Relaxed point defects in Y3PdNi2In3 (P-62m)

Each is one defect in a periodic cell, named by the atoms that it adds and removes. Nearby atoms may have rearranged, and its site needn't be the most stable one. Unless it was free, the lattice is the bulk crystal's, which may come from another functional.

One interstitial H atom (HIn6Ni4Pd2Y6), relaxed in r2SCAN with the lattice free:
19
Lattice="-3.7366 -6.472 0 7.4733 0 0 0 0 7.7397" pbc="T T T"
Ni 0.026 -4.28 1.783
In 1.792 -6.448 1.939
In 4.738 -4.726 1.939
In 1.02 -1.666 1.939
Ni 3.762 -2.123 1.961
Pd -3.711 -6.438 3.867
Y -0.634 -6.382 3.867
Y 2.175 -3.8 3.867
Y -1.465 -2.659 3.867
In 1.792 -6.448 5.794
In 4.738 -4.726 5.794
Ni 3.762 -2.123 5.773
In 1.02 -1.666 5.794
Ni 0.026 -4.28 5.951
Pd -3.711 -6.438 7.737
H 0.026 -4.28 7.737
Y 2.261 -3.77 7.737
Y 5.939 -2.599 7.737
Y 3.086 0 7.737
